Relaxed structures from a DFT study of N on O's site in amorphous In-Ga-Zn oxide (In:Ga:Zn = 3:1:1)

They can include metastable forms and reference structures, such as a clean host or a free molecule. Learned potentials proposed many of the starting structures, and made any amorphous part.

A periodic cell (Ga14In42NO97Zn14, charge -1), relaxed in HSE06:
168
Lattice="13.0419 0 0 0 13.0419 0 0 0 13.0419" pbc="T T T"
O 3.095 4.228 0.072
In 7.915 12.569 0.123
O 1.689 6.923 0.225
In 6.898 9.62 0.377
O 9.915 12.177 0.425
O 9.089 9.462 0.708
O 11.361 1.422 0.849
In 5.058 4.475 0.797
O 5.018 6.575 0.833
O 7.508 4.425 0.919
In 12.921 6.041 0.934
In 3.304 8.171 0.907
O 11.313 4.526 0.969
O 5.643 2.468 1.132
O 6.336 11.531 1.077
O 1.424 2.342 1.179
Ga 9.455 4.836 1.327
In 1.462 11.122 1.308
In 12.517 2.901 1.72
O 3.914 0.48 1.81
O 8.121 0.984 1.784
Ga 7.466 2.779 1.94
Zn 2.34 3.984 1.943
In 6.942 6.833 1.879
O 9.115 6.524 2.079
O 3.294 10.319 2.145
In 9.888 10.738 2.082
O 6.742 8.825 2.408
In 4.833 11.719 2.447
O 0.917 12.768 2.444
Zn 2.139 1.077 2.523
O 9.295 3.341 2.47
O 0.6 4.602 2.467
In 10.118 1.184 2.586
O 4.044 4.245 2.719
O 12.782 7.099 2.761
O 3.213 7.481 2.823
O 0.222 10.32 2.836
In 4.745 2.045 3.231
O 10.863 12.294 3.213
O 10.463 9.216 3.408
O 8.301 11.357 3.416
Zn 7.493 0.197 3.62
O 11.653 2.339 3.58
O 6.646 2.736 3.619
O 6.279 5.877 3.583
Zn 9.722 7.463 3.581
O 5.617 0.115 3.797
In 12.435 8.829 3.824
Ga 0.095 5.697 3.883
In 3.498 9.204 3.915
In 12.826 12.057 3.948
In 4.187 5.973 3.98
O 2.901 1.869 4.062
In 7.126 9.792 4.221
Zn 10.361 3.772 4.348
O 5.117 10.513 4.254
O 9.083 0.833 4.61
O 11.522 5.325 4.646
In 6.689 4.306 4.965
O 1.556 5.752 5.042
In 9.783 11.89 5.163
O 8.698 4.05 5.31
O 1.995 9.646 5.264
Zn 12.406 1.987 5.409
O 3.771 7.571 5.364
Zn 4.979 12.147 5.425
O 9.558 7.372 5.487
O 0.374 0.248 5.634
O 4.742 4.664 5.555
O 12.798 7.89 5.587
O 6.745 8.433 5.737
O 11.739 11.27 5.687
O 3.124 12.403 5.811
O 0.973 2.864 5.885
O 8.479 10.48 5.957
In 2.396 1.307 6.074
In 1.784 7.679 6.086
Zn 8.68 5.781 6.201
O 10.931 2.694 6.409
Ga 1.205 4.547 6.415
In 11.383 6.638 6.384
In 9.032 1.864 6.509
Zn 5.02 8.5 6.493
O 4.321 2.118 6.607
Zn 8.499 8.658 6.609
Ga 2.607 10.837 6.559
O 6.335 12.785 6.561
O 7.086 2.485 6.976
Ga 12.826 12.091 6.965
Ga 4.221 3.911 7.123
O 7.022 5.548 7.134
O 4.21 10.214 7.22
O 9.327 12.875 7.233
O 12.806 5.253 7.344
Zn 7.676 11.655 7.3
Ga 5.748 1.254 7.367
O 10.04 5.507 7.534
O 2.529 4.366 7.643
O 1.089 10.939 7.582
O 1.711 7.342 8.083
In 11.216 3.797 8.244
O 2.231 1.243 8.305
O 4.671 7.736 8.3
O 8.38 8.052 8.432
In 7.373 3.943 8.485
O 11.458 7.827 8.459
O 12.136 12.883 8.46
O 9.294 2.791 8.678
O 5.217 4.095 8.658
In 6.571 6.946 8.66
Zn 1.697 3.029 8.882
O 6.908 10.858 8.9
O 5.368 0.832 9.121
O 12.797 2.677 9.134
In 12.977 6.449 9.105
In 4.942 9.867 9.169
In 10.178 12.537 9.169
O 9.974 10.51 9.321
In 9.746 6.551 9.381
Ga 2.999 7.582 9.399
Zn 1.282 10.338 9.44
In 3.396 0.227 9.672
Ga 11.166 9.185 9.705
Ga 12.729 1 9.831
N 11.37 5.253 9.917
O 7.84 5.641 9.863
O 2.966 9.371 9.957
O 8.507 0.287 10.139
In 8.164 9.562 10.107
O 1.684 12.095 10.142
Ga 8.741 2.081 10.343
O 6.309 8.43 10.26
In 6.536 12.456 10.314
O 7.072 2.966 10.397
O 12.785 9.581 10.421
O 4.564 11.568 10.431
In 4.779 3.379 10.526
O 2.588 3.843 10.459
O 1.204 7.04 10.581
O 3.826 6.638 10.766
O 9.834 8.274 10.793
O 11.259 0.387 10.88
O 0.778 1.216 11.354
O 3.768 1.668 11.399
O 9.506 3.101 11.658
In 2.246 5.592 11.7
O 7.523 10.864 11.689
In 11.236 4.407 11.789
In 7.807 4.532 11.75
O 5.692 4.829 11.802
In 5.527 7.191 11.847
Zn 3.526 10.464 11.835
Ga 1.277 12.536 11.851
In 0.462 8.416 12.018
O 6.501 0.532 12.081
In 1.83 2.768 12.169
O 0.345 4.448 12.357
O 9.492 5.623 12.537
O 4.759 9.102 12.715
Ga 11.415 13.023 12.724
O 2.815 12.155 12.792
O 11.846 7.511 12.903
O 7.38 7.556 12.868
In 9.688 7.707 12.88
O 1.884 9.589 12.926
O 12.921 11.917 12.857
In 4.724 0.804 13.027
